Relaxed structures from a DFT study of these cases:
- the sublimation BeCl2(s) → BeCl2(g); chain structure, 2 formula units per primitive cell
- the sublimation 2 BeCl2(s) → Be2Cl4(g); chain structure, 2 formula units per primitive cell
- gaseous BeCl2 in the saturated vapor over solid BeCl2; chain structure, 2 formula units per primitive cell
- gaseous Be2Cl4 in the saturated vapor over solid BeCl2; chain structure, 2 formula units per primitive cell
- gaseous Be2Cl4, the dimer of BeCl2; 2 formula units per primitive cell

They can include metastable forms, forms that only their symmetry keeps from distorting, and reference structures, such as a clean host or a free molecule. Many lattices were held, and may come from another functional.

The crystal (BeCl2), relaxed in rev-vdW-DF2 with the lattice free:
{"group": "Ibam", "cell": {"a": 5.159, "b": 9.717, "c": 5.227}, "sites": [["Be", "4a", 0, 0, 0.25], ["Cl", "8j", 0.2134, 0.1136, 0.5]]}

A free molecule (1 Be and 2 Cl atoms), relaxed in rev-vdW-DF2:
3
pbc="F F F"
Cl 1.054 -1.063 0.999
Cl -1.054 1.063 -0.999
Be 0 0 0

A free molecule (2 Be and 4 Cl atoms), relaxed in rev-vdW-DF2:
6
pbc="F F F"
Cl -0.549 1.299 2.057
Cl 2.027 1.381 -0.455
Be -0.756 -1.372 -0.82
Cl -1.732 -0.206 -1.783
Cl 0.255 -2.475 0.181
Be 0.756 1.372 0.82

A free molecule (2 Be and 4 Cl atoms), relaxed in rev-vdW-DF2:
6
pbc="F F F"
Cl 1.704 1.709 -1.953
Cl -1.064 1.111 0.044
Be -0.702 -0.705 0.805
Cl 1.064 -1.111 -0.044
Cl -1.704 -1.709 1.953
Be 0.702 0.705 -0.805
